Relaxed structures from a DFT study of a neutral Ge atom on Si's site in clean Si(001)-2×1

They can include metastable forms and reference structures, such as a clean host or a free molecule. Learned potentials proposed many of the starting structures, and made any amorphous part.

A slab (GeH32Si223), relaxed in r2SCAN+rVV10 with the first 64 atoms held:
256
Lattice="15.3748 0 0 0 15.3748 0 0 0 32.5" pbc="T T F"
H 1.133 1.922 6
H 2.711 1.922 6
H 4.977 1.922 6
H 6.554 1.922 6
H 8.82 1.922 6
H 10.398 1.922 6
H 12.664 1.922 6
H 14.242 1.922 6
H 1.133 5.766 6
H 2.711 5.766 6
H 4.977 5.766 6
H 6.554 5.766 6
H 8.82 5.766 6
H 10.398 5.766 6
H 12.664 5.766 6
H 14.242 5.766 6
H 1.133 9.609 6
H 2.711 9.609 6
H 4.977 9.609 6
H 6.554 9.609 6
H 8.82 9.609 6
H 10.398 9.609 6
H 12.664 9.609 6
H 14.242 9.609 6
H 1.133 13.453 6
H 2.711 13.453 6
H 4.977 13.453 6
H 6.554 13.453 6
H 8.82 13.453 6
H 10.398 13.453 6
H 12.664 13.453 6
H 14.242 13.453 6
Si 0 1.922 6.968
Si 3.844 1.922 6.968
Si 7.687 1.922 6.968
Si 11.531 1.922 6.968
Si 0 5.766 6.968
Si 3.844 5.766 6.968
Si 7.687 5.766 6.968
Si 11.531 5.766 6.968
Si 0 9.609 6.968
Si 3.844 9.609 6.968
Si 7.687 9.609 6.968
Si 11.531 9.609 6.968
Si 0 13.453 6.968
Si 3.844 13.453 6.968
Si 7.687 13.453 6.968
Si 11.531 13.453 6.968
Si 0 0 8.327
Si 3.844 0 8.327
Si 7.687 0 8.327
Si 11.531 0 8.327
Si 0 3.844 8.327
Si 3.844 3.844 8.327
Si 7.687 3.844 8.327
Si 11.531 3.844 8.327
Si 0 7.687 8.327
Si 3.844 7.687 8.327
Si 7.687 7.687 8.327
Si 11.531 7.687 8.327
Si 0 11.531 8.327
Si 3.844 11.531 8.327
Si 7.687 11.531 8.327
Si 11.531 11.531 8.327
Si 1.922 0 9.681
Si 5.765 0 9.688
Si 9.609 0 9.68
Si 13.453 0 9.688
Si 1.922 3.844 9.68
Si 5.766 3.844 9.688
Si 9.609 3.844 9.68
Si 13.453 3.844 9.688
Si 1.922 7.687 9.68
Si 5.765 7.687 9.688
Si 9.609 7.687 9.68
Si 13.453 7.687 9.688
Si 1.922 11.531 9.68
Si 5.766 11.531 9.688
Si 9.609 11.531 9.68
Si 13.453 11.531 9.688
Si 1.922 1.922 11.036
Si 5.766 1.922 11.05
Si 9.609 1.922 11.036
Si 13.453 1.922 11.05
Si 1.922 5.766 11.036
Si 5.766 5.766 11.05
Si 9.609 5.766 11.036
Si 13.453 5.766 11.049
Si 1.922 9.609 11.036
Si 5.766 9.609 11.05
Si 9.609 9.609 11.036
Si 13.453 9.609 11.05
Si 1.922 13.453 11.036
Si 5.766 13.453 11.05
Si 9.609 13.453 11.035
Si 13.452 13.453 11.049
Si 0.008 1.922 12.401
Si 3.836 1.922 12.402
Si 7.696 1.922 12.402
Si 11.523 1.922 12.401
Si 0.008 5.765 12.401
Si 3.836 5.766 12.401
Si 7.696 5.765 12.402
Si 11.523 5.766 12.401
Si 0.008 9.609 12.401
Si 3.836 9.609 12.402
Si 7.696 9.609 12.402
Si 11.523 9.609 12.401
Si 0.008 13.452 12.4
Si 3.836 13.453 12.402
Si 7.696 13.452 12.401
Si 11.522 13.453 12.401
Si 0.017 -0.001 13.759
Si 3.836 0 13.761
Si 7.705 0 13.76
Si 11.522 0 13.761
Si 0.008 3.844 13.761
Si 3.827 3.844 13.76
Si 7.696 3.844 13.761
Si 11.514 3.844 13.76
Si 0.017 7.687 13.759
Si 3.835 7.688 13.761
Si 7.705 7.687 13.76
Si 11.522 7.688 13.761
Si 0.008 11.531 13.76
Si 3.827 11.531 13.76
Si 7.696 11.531 13.761
Si 11.514 11.531 13.76
Si 1.926 -0.001 15.145
Si 5.772 0 15.093
Si 9.614 0 15.147
Si 13.459 0 15.091
Si 1.917 3.844 15.146
Si 5.76 3.844 15.093
Si 9.605 3.844 15.147
Si 13.447 3.844 15.092
Si 1.926 7.687 15.146
Si 5.772 7.687 15.093
Si 9.614 7.687 15.147
Si 13.459 7.687 15.092
Si 1.917 11.532 15.145
Si 5.761 11.531 15.093
Si 9.605 11.531 15.147
Si 13.447 11.531 15.091
Si 5.766 1.922 16.441
Si 13.453 1.921 16.439
Si 5.766 5.766 16.441
Si 13.452 5.766 16.441
Si 5.766 9.609 16.441
Si 13.453 9.61 16.439
Si 5.767 13.453 16.442
Si 13.453 13.453 16.44
Si 1.92 1.921 16.515
Si 9.609 1.922 16.517
Si 1.921 5.766 16.516
Si 9.61 5.766 16.518
Si 1.92 9.61 16.515
Si 9.61 9.609 16.517
Si 1.923 13.453 16.516
Si 9.61 13.453 16.517
Si 3.881 1.919 17.834
Si 7.648 1.924 17.838
Si 11.571 1.921 17.837
Si 15.334 1.923 17.836
Si 3.883 5.766 17.837
Si 7.648 5.766 17.839
Si 11.571 5.766 17.84
Si 15.334 5.766 17.838
Si 3.882 9.609 17.834
Si 7.648 9.608 17.839
Si 11.572 9.609 17.837
Si 15.334 9.611 17.836
Si 3.884 13.453 17.838
Si 7.649 13.452 17.839
Si 11.572 13.453 17.837
Si 15.336 13.454 17.836
Si 3.877 0 19.197
Si 7.604 0.001 19.195
Si 11.566 0 19.198
Si 15.291 0.001 19.194
Si 3.923 3.84 19.19
Si 7.654 3.845 19.2
Si 11.615 3.842 19.196
Si 15.338 3.843 19.197
Si 3.874 7.69 19.195
Si 7.604 7.686 19.199
Si 11.565 7.689 19.199
Si 15.288 7.689 19.194
Si 3.93 11.529 19.195
Si 7.657 11.529 19.2
Si 11.618 11.531 19.195
Si 15.343 11.533 19.197
Si 1.89 0.001 20.433
Si 9.579 0.001 20.432
Si 1.951 3.842 20.431
Si 9.642 3.843 20.436
Si 1.887 7.689 20.431
Si 9.579 7.687 20.438
Si 1.956 11.531 20.432
Si 9.645 11.528 20.434
Si 5.736 0 20.672
Si 13.425 0 20.671
Si 5.789 3.839 20.667
Si 13.482 3.845 20.674
Si 5.731 7.69 20.669
Si 13.423 7.689 20.673
Si 5.797 11.528 20.673
Si 13.486 11.535 20.671
Si 1.923 1.922 21.766
Si 9.611 1.92 21.769
Si 1.91 5.765 21.761
Si 9.622 5.764 21.765
Si 1.924 9.61 21.766
Si 9.614 9.608 21.773
Si 1.924 13.453 21.766
Si 9.612 13.452 21.763
Si 5.766 1.922 22.077
Si 13.454 1.921 22.076
Si 5.726 5.763 22.056
Si 13.449 5.768 22.077
Si 5.77 9.607 22.08
Si 13.457 9.614 22.074
Si 5.767 13.451 22.071
Si 13.455 13.455 22.076
Si 0.112 1.814 23.313
Si 7.8 1.803 23.315
Si 3.732 2.03 23.315
Si 11.424 2.031 23.317
Si 3.713 5.658 23.311
Si 11.419 5.667 23.316
Si 0.107 5.872 23.312
Ge 7.768 5.864 23.347
Si 0.114 9.505 23.313
Si 7.805 9.508 23.322
Si 3.734 9.715 23.315
Si 11.431 9.727 23.317
Si 3.735 13.347 23.312
Si 11.42 13.354 23.311
Si 0.114 13.559 23.313
Si 7.8 13.556 23.308
Si 8.688 11.535 24.047
Si 2.853 0 24.051
Si 10.532 0.005 24.051
Si 0.991 3.843 24.051
Si 8.698 3.812 24.077
Si 2.843 7.69 24.051
Si 10.548 7.704 24.057
Si 0.999 11.531 24.052
Si 0.631 -0.001 24.769
Si 3.212 3.843 24.772
Si 10.925 3.845 24.779
Si 0.622 7.688 24.769
Si 8.334 7.725 24.815
Si 3.221 11.532 24.77
Si 10.909 11.541 24.773
Si 8.31 15.365 24.771

A slab (GeH32Si223), relaxed in r2SCAN+rVV10 with the first 64 atoms held:
256
Lattice="15.3748 0 0 0 15.3748 0 0 0 32.5" pbc="T T F"
H 1.133 1.922 6
H 2.711 1.922 6
H 4.977 1.922 6
H 6.554 1.922 6
H 8.82 1.922 6
H 10.398 1.922 6
H 12.664 1.922 6
H 14.242 1.922 6
H 1.133 5.766 6
H 2.711 5.766 6
H 4.977 5.766 6
H 6.554 5.766 6
H 8.82 5.766 6
H 10.398 5.766 6
H 12.664 5.766 6
H 14.242 5.766 6
H 1.133 9.609 6
H 2.711 9.609 6
H 4.977 9.609 6
H 6.554 9.609 6
H 8.82 9.609 6
H 10.398 9.609 6
H 12.664 9.609 6
H 14.242 9.609 6
H 1.133 13.453 6
H 2.711 13.453 6
H 4.977 13.453 6
H 6.554 13.453 6
H 8.82 13.453 6
H 10.398 13.453 6
H 12.664 13.453 6
H 14.242 13.453 6
Si 0 1.922 6.968
Si 3.844 1.922 6.968
Si 7.687 1.922 6.968
Si 11.531 1.922 6.968
Si 0 5.766 6.968
Si 3.844 5.766 6.968
Si 7.687 5.766 6.968
Si 11.531 5.766 6.968
Si 0 9.609 6.968
Si 3.844 9.609 6.968
Si 7.687 9.609 6.968
Si 11.531 9.609 6.968
Si 0 13.453 6.968
Si 3.844 13.453 6.968
Si 7.687 13.453 6.968
Si 11.531 13.453 6.968
Si 0 0 8.327
Si 3.844 0 8.327
Si 7.687 0 8.327
Si 11.531 0 8.327
Si 0 3.844 8.327
Si 3.844 3.844 8.327
Si 7.687 3.844 8.327
Si 11.531 3.844 8.327
Si 0 7.687 8.327
Si 3.844 7.687 8.327
Si 7.687 7.687 8.327
Si 11.531 7.687 8.327
Si 0 11.531 8.327
Si 3.844 11.531 8.327
Si 7.687 11.531 8.327
Si 11.531 11.531 8.327
Si 1.922 0 9.681
Si 5.766 0 9.688
Si 9.61 0 9.68
Si 13.453 0 9.688
Si 1.922 3.844 9.681
Si 5.765 3.844 9.688
Si 9.609 3.844 9.681
Si 13.453 3.844 9.688
Si 1.922 7.687 9.68
Si 5.766 7.687 9.688
Si 9.61 7.687 9.681
Si 13.453 7.687 9.688
Si 1.922 11.531 9.681
Si 5.765 11.531 9.688
Si 9.609 11.531 9.681
Si 13.453 11.531 9.688
Si 1.922 1.922 11.036
Si 5.766 1.922 11.05
Si 9.609 1.922 11.036
Si 13.453 1.922 11.05
Si 1.922 5.766 11.036
Si 5.766 5.766 11.05
Si 9.609 5.766 11.036
Si 13.453 5.766 11.05
Si 1.922 9.609 11.036
Si 5.766 9.609 11.05
Si 9.609 9.609 11.036
Si 13.453 9.609 11.05
Si 1.922 13.453 11.035
Si 5.766 13.453 11.049
Si 9.609 13.453 11.036
Si 13.453 13.453 11.049
Si 0.008 1.921 12.401
Si 3.836 1.922 12.401
Si 7.696 1.921 12.401
Si 11.523 1.923 12.401
Si 0.009 5.766 12.401
Si 3.836 5.765 12.402
Si 7.696 5.765 12.402
Si 11.523 5.766 12.401
Si 0.008 9.608 12.401
Si 3.836 9.61 12.401
Si 7.696 9.609 12.401
Si 11.523 9.61 12.401
Si 0.008 13.453 12.4
Si 3.836 13.453 12.401
Si 7.696 13.453 12.401
Si 11.523 13.453 12.4
Si 0.008 -0.001 13.76
Si 3.827 0 13.76
Si 7.696 0 13.761
Si 11.515 0 13.759
Si 0.017 3.843 13.76
Si 3.835 3.844 13.761
Si 7.705 3.843 13.76
Si 11.523 3.844 13.761
Si 0.009 7.687 13.761
Si 3.827 7.688 13.76
Si 7.696 7.687 13.761
Si 11.514 7.688 13.76
Si 0.017 11.531 13.759
Si 3.835 11.531 13.761
Si 7.704 11.531 13.76
Si 11.523 11.532 13.76
Si 1.917 -0.001 15.145
Si 5.76 0 15.093
Si 9.606 -0.001 15.145
Si 13.447 0 15.093
Si 1.927 3.844 15.147
Si 5.772 3.844 15.093
Si 9.614 3.844 15.147
Si 13.459 3.844 15.093
Si 1.918 7.687 15.147
Si 5.76 7.688 15.093
Si 9.605 7.687 15.146
Si 13.447 7.687 15.093
Si 1.926 11.532 15.145
Si 5.771 11.531 15.093
Si 9.614 11.532 15.145
Si 13.459 11.531 15.093
Si 5.766 1.922 16.441
Si 13.453 1.922 16.441
Si 5.766 5.766 16.441
Si 13.453 5.766 16.441
Si 5.765 9.609 16.441
Si 13.453 9.609 16.441
Si 5.766 13.453 16.441
Si 13.453 13.453 16.44
Si 1.92 1.92 16.515
Si 9.611 1.921 16.515
Si 1.923 5.765 16.518
Si 9.609 5.766 16.518
Si 1.921 9.61 16.515
Si 9.611 9.611 16.515
Si 1.922 13.453 16.516
Si 9.609 13.453 16.516
Si 3.881 1.92 17.835
Si 7.65 1.92 17.836
Si 11.57 1.922 17.838
Si 15.336 1.922 17.838
Si 3.884 5.764 17.839
Si 7.647 5.767 17.839
Si 11.571 5.765 17.838
Si 15.336 5.767 17.838
Si 3.881 9.611 17.836
Si 7.65 9.611 17.835
Si 11.571 9.609 17.838
Si 15.336 9.609 17.838
Si 3.884 13.452 17.838
Si 7.647 13.454 17.838
Si 11.57 13.452 17.836
Si 15.336 13.454 17.836
Si 3.929 -0.001 19.196
Si 7.654 0.001 19.199
Si 11.615 -0.001 19.194
Si 15.342 -0.001 19.197
Si 3.874 3.84 19.195
Si 7.605 3.841 19.193
Si 11.563 3.844 19.199
Si 15.29 3.845 19.196
Si 3.926 7.69 19.193
Si 7.658 7.691 19.195
Si 11.616 7.687 19.196
Si 15.343 7.687 19.199
Si 3.877 11.531 19.199
Si 7.602 11.532 19.195
Si 11.564 11.531 19.197
Si 15.29 11.532 19.193
Si 1.954 0 20.433
Si 9.642 0 20.433
Si 1.889 3.845 20.435
Si 9.576 3.846 20.436
Si 1.955 7.686 20.437
Si 9.643 7.687 20.436
Si 1.889 11.532 20.433
Si 9.577 11.531 20.432
Si 5.735 3.818 20.659
Si 13.423 3.844 20.672
Si 5.797 7.712 20.659
Si 13.483 7.688 20.672
Si 5.736 11.533 20.675
Si 13.423 11.533 20.67
Si 5.795 15.373 20.675
Si 13.483 15.373 20.669
Si 1.92 1.922 21.766
Si 9.61 1.922 21.766
Si 1.915 5.765 21.774
Si 9.616 5.767 21.774
Si 1.921 9.61 21.766
Si 9.611 9.61 21.766
Si 1.921 13.454 21.768
Si 9.608 13.453 21.766
Si 5.765 1.917 22.08
Si 13.452 1.919 22.071
Ge 5.766 5.765 22.094
Si 13.453 5.766 22.077
Si 5.767 9.614 22.079
Si 13.454 9.612 22.071
Si 5.765 13.453 22.076
Si 13.453 13.453 22.075
Si 3.726 1.821 23.315
Si 11.421 1.817 23.309
Si 0.107 2.022 23.309
Si 7.802 2.028 23.315
Si 0.105 5.654 23.318
Si 7.833 5.653 23.347
Si 3.699 5.876 23.346
Si 11.427 5.877 23.319
Si 3.73 9.503 23.315
Si 11.424 9.509 23.31
Si 0.11 9.715 23.311
Si 7.804 9.71 23.314
Si 0.11 13.341 23.315
Si 7.798 13.343 23.313
Si 3.732 13.563 23.314
Si 11.42 13.563 23.312
Si 2.848 11.534 24.047
Si 10.533 11.535 24.045
Si 0.993 15.369 24.048
Si 8.683 15.372 24.046
Si 2.829 3.841 24.068
Si 10.547 3.846 24.057
Si 0.983 7.686 24.055
Si 8.701 7.689 24.068
Si 3.213 0.003 24.771
Si 10.903 0.004 24.769
Si 0.605 3.833 24.776
Si 8.33 3.83 24.791
Si 3.2 7.701 24.788
Si 10.925 7.698 24.776
Si 0.628 11.527 24.773
Si 8.314 11.528 24.772

A slab (GeH32Si223), relaxed in r2SCAN+rVV10 with the first 64 atoms held:
256
Lattice="15.3748 0 0 0 15.3748 0 0 0 32.5" pbc="T T F"
H 1.133 1.922 6
H 2.711 1.922 6
H 4.977 1.922 6
H 6.554 1.922 6
H 8.82 1.922 6
H 10.398 1.922 6
H 12.664 1.922 6
H 14.242 1.922 6
H 1.133 5.766 6
H 2.711 5.766 6
H 4.977 5.766 6
H 6.554 5.766 6
H 8.82 5.766 6
H 10.398 5.766 6
H 12.664 5.766 6
H 14.242 5.766 6
H 1.133 9.609 6
H 2.711 9.609 6
H 4.977 9.609 6
H 6.554 9.609 6
H 8.82 9.609 6
H 10.398 9.609 6
H 12.664 9.609 6
H 14.242 9.609 6
H 1.133 13.453 6
H 2.711 13.453 6
H 4.977 13.453 6
H 6.554 13.453 6
H 8.82 13.453 6
H 10.398 13.453 6
H 12.664 13.453 6
H 14.242 13.453 6
Si 0 1.922 6.968
Si 3.844 1.922 6.968
Si 7.687 1.922 6.968
Si 11.531 1.922 6.968
Si 0 5.766 6.968
Si 3.844 5.766 6.968
Si 7.687 5.766 6.968
Si 11.531 5.766 6.968
Si 0 9.609 6.968
Si 3.844 9.609 6.968
Si 7.687 9.609 6.968
Si 11.531 9.609 6.968
Si 0 13.453 6.968
Si 3.844 13.453 6.968
Si 7.687 13.453 6.968
Si 11.531 13.453 6.968
Si 0 0 8.327
Si 3.844 0 8.327
Si 7.687 0 8.327
Si 11.531 0 8.327
Si 0 3.844 8.327
Si 3.844 3.844 8.327
Si 7.687 3.844 8.327
Si 11.531 3.844 8.327
Si 0 7.687 8.327
Si 3.844 7.687 8.327
Si 7.687 7.687 8.327
Si 11.531 7.687 8.327
Si 0 11.531 8.327
Si 3.844 11.531 8.327
Si 7.687 11.531 8.327
Si 11.531 11.531 8.327
Si 1.922 0 9.681
Si 5.765 0 9.688
Si 9.609 0 9.68
Si 13.453 0 9.688
Si 1.922 3.844 9.68
Si 5.766 3.844 9.688
Si 9.61 3.844 9.681
Si 13.453 3.844 9.688
Si 1.922 7.687 9.681
Si 5.765 7.687 9.688
Si 9.609 7.687 9.68
Si 13.453 7.687 9.688
Si 1.922 11.531 9.68
Si 5.766 11.531 9.688
Si 9.61 11.531 9.681
Si 13.453 11.531 9.688
Si 1.922 1.922 11.036
Si 5.766 1.922 11.05
Si 9.609 1.922 11.036
Si 13.453 1.922 11.05
Si 1.922 5.766 11.036
Si 5.766 5.766 11.05
Si 9.609 5.766 11.036
Si 13.453 5.766 11.049
Si 1.922 9.609 11.036
Si 5.766 9.609 11.05
Si 9.609 9.609 11.036
Si 13.453 9.609 11.05
Si 1.922 13.453 11.036
Si 5.766 13.453 11.049
Si 9.609 13.453 11.036
Si 13.453 13.453 11.048
Si 0.008 1.922 12.401
Si 3.835 1.922 12.401
Si 7.696 1.922 12.401
Si 11.523 1.922 12.401
Si 0.008 5.765 12.401
Si 3.835 5.766 12.402
Si 7.696 5.765 12.402
Si 11.523 5.766 12.401
Si 0.008 9.609 12.401
Si 3.835 9.609 12.401
Si 7.696 9.609 12.401
Si 11.523 9.609 12.401
Si 0.008 13.452 12.4
Si 3.836 13.453 12.401
Si 7.696 13.452 12.401
Si 11.524 13.453 12.4
Si 0.016 -0.001 13.759
Si 3.835 0 13.761
Si 7.704 0 13.76
Si 11.523 0 13.76
Si 0.008 3.844 13.761
Si 3.827 3.844 13.76
Si 7.696 3.843 13.761
Si 11.514 3.844 13.76
Si 0.017 7.687 13.76
Si 3.835 7.688 13.761
Si 7.705 7.687 13.76
Si 11.523 7.687 13.761
Si 0.008 11.531 13.76
Si 3.827 11.531 13.76
Si 7.696 11.531 13.761
Si 11.515 11.532 13.759
Si 1.925 -0.001 15.145
Si 5.771 0 15.093
Si 9.615 -0.001 15.145
Si 13.459 0 15.093
Si 1.917 3.844 15.147
Si 5.76 3.844 15.093
Si 9.605 3.844 15.147
Si 13.447 3.844 15.093
Si 1.926 7.687 15.147
Si 5.771 7.688 15.093
Si 9.614 7.687 15.147
Si 13.459 7.687 15.093
Si 1.916 11.532 15.145
Si 5.76 11.531 15.092
Si 9.606 11.532 15.145
Si 13.447 11.531 15.093
Si 5.765 1.922 16.441
Si 13.453 1.922 16.441
Si 5.766 5.766 16.441
Si 13.453 5.766 16.441
Si 5.766 9.609 16.441
Si 13.453 9.609 16.441
Si 5.766 13.453 16.441
Si 13.453 13.453 16.44
Si 1.92 1.921 16.515
Si 9.612 1.92 16.515
Si 1.921 5.766 16.517
Si 9.61 5.765 16.518
Si 1.919 9.611 16.515
Si 9.611 9.61 16.515
Si 1.922 13.453 16.516
Si 9.609 13.453 16.516
Si 3.881 1.92 17.835
Si 7.651 1.92 17.834
Si 11.571 1.921 17.839
Si 15.335 1.923 17.839
Si 3.884 5.766 17.838
Si 7.647 5.765 17.838
Si 11.571 5.765 17.839
Si 15.335 5.766 17.839
Si 3.881 9.611 17.834
Si 7.65 9.611 17.835
Si 11.571 9.608 17.839
Si 15.335 9.61 17.839
Si 3.883 13.454 17.838
Si 7.648 13.452 17.838
Si 11.571 13.453 17.837
Si 15.335 13.453 17.837
Si 3.876 0 19.198
Si 7.604 0 19.195
Si 15.291 0 19.195
Si 3.925 3.841 19.192
Si 7.659 3.84 19.195
Si 11.616 3.844 19.197
Si 15.342 3.845 19.2
Si 3.873 7.691 19.195
Si 7.607 7.69 19.192
Si 11.564 7.686 19.2
Si 15.29 7.687 19.197
Si 3.927 11.531 19.195
Si 7.655 11.531 19.198
Si 11.615 11.531 19.195
Si 15.34 11.533 19.198
Si 11.565 15.373 19.198
Si 1.89 0.002 20.433
Si 1.954 3.847 20.437
Si 9.643 3.843 20.436
Si 1.888 7.688 20.436
Si 9.577 7.684 20.437
Si 1.953 11.533 20.433
Si 9.642 11.529 20.433
Si 9.578 15.372 20.433
Si 5.796 3.819 20.657
Si 13.483 3.844 20.674
Si 5.735 7.712 20.657
Si 13.423 7.687 20.674
Si 5.795 11.533 20.672
Si 13.482 11.534 20.672
Si 5.736 15.373 20.672
Si 13.423 15.372 20.672
Si 1.923 1.923 21.767
Si 9.612 1.919 21.766
Si 1.916 5.768 21.774
Si 9.616 5.763 21.774
Si 1.919 9.612 21.766
Si 9.609 9.608 21.767
Si 1.923 13.455 21.767
Si 9.609 13.451 21.767
Si 5.766 1.917 22.077
Si 13.454 1.919 22.074
Ge 5.766 5.766 22.093
Si 13.453 5.765 22.078
Si 5.765 9.614 22.077
Si 13.451 9.612 22.074
Si 5.765 13.453 22.073
Si 13.453 13.453 22.079
Si 0.112 1.815 23.311
Si 7.804 1.822 23.313
Si 3.73 2.028 23.315
Si 11.423 2.022 23.312
Si 3.699 5.656 23.347
Si 11.426 5.656 23.319
Si 0.106 5.875 23.319
Si 7.833 5.875 23.347
Si 0.108 9.509 23.312
Si 7.801 9.503 23.315
Si 3.727 9.709 23.313
Si 11.419 9.716 23.311
Si 3.734 13.345 23.314
Si 11.418 13.345 23.315
Si 0.113 13.561 23.315
Si 7.797 13.561 23.313
Si 0.986 3.844 24.058
Si 8.7 3.84 24.07
Si 2.83 7.691 24.07
Si 10.545 7.688 24.058
Si 0.998 11.533 24.051
Si 8.679 11.533 24.051
Si 2.852 15.373 24.051
Si 10.533 15.373 24.052
Si 0.63 0.002 24.77
Si 8.311 0.002 24.768
Si 3.203 3.83 24.788
Si 10.924 3.835 24.775
Si 0.607 7.696 24.775
Si 8.329 7.701 24.788
Si 3.219 11.528 24.769
Si 10.901 11.529 24.771
